Relaxed point defects in ZrSnO4 (Cmmm)

Each is one defect in a periodic cell, named by the atoms that it adds and removes. Nearby atoms may have rearranged, and its site needn't be the most stable one. Unless it was free, the lattice is the bulk crystal's, which may come from another functional.

One interstitial Fe atom (FeO48Sn12Zr12, atomic moments summing to 2.2 μB), loosely relaxed in r2SCAN:
73
Lattice="6.7989 -6.8659 0 6.7989 6.8659 0 6.7989 0 9.654" pbc="T T T"
O 6.729 -4.814 0.041
O 3.441 1.323 0.005
O 10.266 1.381 0.044
O 6.752 2.111 0.006
Zr 10.141 3.489 0.011
Zr 6.854 6.81 0.012
O 4.726 -3.362 1.58
Sn 6.791 -3.439 1.604
O 8.853 -3.445 1.602
O 12.267 -0.072 1.58
O 1.354 0.015 1.62
Sn 3.415 0.009 1.604
O 5.469 -0.041 1.584
O 8.142 0.016 1.603
Sn 10.205 0.005 1.605
Sn 6.781 3.426 1.607
O 8.842 3.418 1.62
O 4.727 3.476 1.584
O 10.246 -5.532 3.208
Zr 10.21 -3.424 3.199
O 6.801 -2.113 3.207
O 13.604 -2.112 3.207
O 10.189 -1.32 3.203
Zr 6.784 -0.009 3.197
Zr 13.583 -0.009 3.21
O 10.249 1.334 3.202
O 6.744 2.099 3.208
O 13.546 2.1 3.202
Zr 10.208 3.442 3.212
O 10.193 5.546 3.204
O 8.841 -3.448 4.79
O 11.525 -3.361 4.831
O 5.468 -0.071 4.831
Sn 3.404 0.006 4.805
O 8.151 0.015 4.79
Sn 10.213 0.008 4.803
O 12.267 -0.041 4.826
O 14.94 0.013 4.808
Sn 6.788 3.428 4.804
O 8.851 3.417 4.808
Sn 13.579 3.424 4.806
O 11.524 3.474 4.827
O 10.266 -5.485 6.37
Zr 10.14 -3.376 6.4
O 6.826 -2.132 6.429
O 10.167 -1.299 6.427
Zr 6.852 -0.055 6.399
Zr 13.606 0.011 6.419
O 10.24 1.323 6.406
O 6.728 2.054 6.367
O 13.552 2.112 6.406
Zr 10.183 3.42 6.418
O 13.685 -2.152 6.484
O 10.109 5.585 6.487
Sn 13.469 -3.648 8.032
O 11.474 -3.438 8.032
Fe 15.289 -1.712 8.035
O 8.156 0.023 8.032
Sn 10.217 0.032 8.033
O 12.274 -0.034 8.033
O 19.117 0.005 8.033
Sn 17.122 0.216 8.034
O 14.987 0.297 8.03
O 8.807 3.143 8.033
Sn 13.575 3.402 8.035
O 15.636 3.41 8.033
O 11.517 3.469 8.031
O 13.68 -2.151 9.58
O 10.168 -1.301 9.636
O 16.904 -1.282 9.579
Zr 13.611 0.013 9.645
Zr 10.188 3.421 9.647
O 13.625 4.734 9.639

One interstitial Fe atom (FeO48Sn12Zr12, charge +1, atomic moments summing to 3 μB), loosely relaxed in r2SCAN:
73
Lattice="6.7989 -6.8659 0 6.7989 6.8659 0 6.7989 0 9.654" pbc="T T T"
O 6.836 -4.782 0.03
O 3.411 -1.313 0.006
O 10.173 1.355 0.031
Zr 10.176 3.465 0.021
O 6.798 4.752 0.007
Zr 6.834 6.841 0.02
O 4.713 -3.441 1.635
Sn 6.775 -3.45 1.621
O 8.841 -3.394 1.599
O 1.369 -0.032 1.617
Sn 3.435 0.024 1.592
O 5.496 0.015 1.581
O 8.169 -0.03 1.599
Sn 10.235 0.023 1.623
O 12.296 0.015 1.634
O 4.713 3.424 1.582
Sn 6.773 3.416 1.592
O 8.839 3.47 1.617
O 10.172 -5.511 3.185
Zr 10.175 -3.403 3.195
O 6.798 -2.115 3.21
O 13.573 -2.138 3.223
O 10.21 -1.313 3.208
Zr 6.831 -0.025 3.194
Zr 13.658 -0.033 3.219
O 10.145 1.353 3.232
O 6.834 2.085 3.185
O 13.667 2.088 3.232
Zr 10.148 3.474 3.218
O 10.234 5.578 3.222
O 11.506 -3.485 4.801
Sn 6.826 -3.422 4.808
O 8.866 -3.402 4.837
O 8.142 -0.022 4.834
Sn 10.181 -0.005 4.806
O 12.241 0.035 4.765
Sn 3.469 0.09 4.793
O 5.502 0.058 4.8
Sn 6.741 3.351 4.793
O 11.564 3.405 4.765
O 14.965 -0.126 4.923
O 8.843 3.559 4.922
O 10.194 -5.517 6.436
Zr 10.207 -3.403 6.436
O 6.759 -2.12 6.436
O 13.399 -2.143 6.434
Fe 15.303 -1.713 6.436
O 10.249 -1.307 6.435
Zr 6.8 -0.023 6.435
Zr 13.397 0.104 6.434
O 10.24 1.301 6.436
O 6.814 2.091 6.435
O 13.567 2.138 6.435
Zr 10.41 3.336 6.437
O 10.408 5.583 6.436
O 15.641 -3.3 7.947
O 14.964 -0.119 7.949
O 8.142 -0.024 8.032
O 15.664 3.462 8.035
O 11.506 -3.485 8.07
Sn 13.539 -3.516 8.078
Sn 10.181 -0.005 8.064
O 12.242 0.034 8.105
Sn 17.066 0.089 8.077
O 19.099 0.059 8.07
O 11.566 3.405 8.106
Sn 13.625 3.444 8.064
O 13.573 -2.137 9.647
O 17.033 -1.288 9.647
O 10.14 1.353 9.637
O 13.662 2.087 9.638
Zr 16.948 -3.393 9.651
Zr 13.658 -0.033 9.652

One interstitial Fe atom (FeO48Sn12Zr12, charge +3, atomic moments summing to 2.9 μB), loosely relaxed in r2SCAN:
73
Lattice="6.7989 -6.8659 0 6.7989 6.8659 0 6.7989 0 9.654" pbc="T T T"
O 6.856 -4.792 0.03
Zr 3.385 -3.388 0.021
Zr 10.153 -3.372 0.018
O 3.414 -1.306 0.015
Zr 6.854 -0.055 0.017
O 10.149 1.364 0.028
O 6.795 4.745 0.015
Zr 6.824 6.827 0.022
Sn 6.787 -3.47 1.63
O 8.85 -3.391 1.604
O 1.359 -0.035 1.612
Sn 3.422 0.044 1.585
O 5.492 0.021 1.565
O 8.158 -0.036 1.603
Sn 10.222 0.044 1.63
O 12.29 0.021 1.65
O 4.718 3.419 1.566
Sn 6.787 3.396 1.585
O 8.85 3.475 1.613
O 4.717 -3.448 1.651
O 10.151 -5.501 3.186
Zr 10.185 -3.388 3.194
O 13.589 -2.155 3.224
O 6.795 -2.121 3.201
O 10.213 -1.305 3.201
Zr 13.653 -0.054 3.198
Zr 6.823 -0.038 3.194
O 6.859 2.076 3.188
Zr 10.153 3.495 3.199
O 10.218 5.595 3.225
O 10.118 1.37 3.254
O 13.688 2.07 3.254
Sn 10.261 -6.757 4.778
O 11.524 -3.467 4.812
Sn 6.843 -3.407 4.798
O 8.879 -3.396 4.838
O 5.483 0.041 4.812
O 8.129 -0.03 4.838
Sn 10.164 -0.019 4.797
O 12.237 0.032 4.753
Sn 6.746 3.333 4.778
O 11.569 3.407 4.753
O 14.963 -0.23 5.019
O 8.842 3.677 5.025
O 10.189 -5.534 6.435
Zr 10.209 -3.404 6.436
O 6.736 -2.122 6.435
O 13.506 -2.109 6.434
Fe 15.303 -1.713 6.436
O 10.272 -1.304 6.435
Zr 6.799 -0.023 6.435
Zr 13.31 0.166 6.435
O 10.262 1.286 6.435
O 6.819 2.108 6.435
O 13.545 2.153 6.436
Zr 10.498 3.274 6.436
O 10.301 5.548 6.436
O 14.965 -0.238 7.845
O 15.643 -3.196 7.851
O 8.129 -0.03 8.031
O 15.677 3.47 8.032
O 11.525 -3.468 8.058
Sn 13.546 -3.535 8.093
Sn 10.164 -0.019 8.073
O 12.237 0.033 8.117
O 19.081 0.041 8.059
Sn 17.06 0.106 8.092
O 11.57 3.408 8.118
Sn 13.642 3.459 8.073
O 13.589 -2.155 9.645
O 17.016 -1.272 9.646
O 10.118 1.37 9.616
O 13.689 2.069 9.616
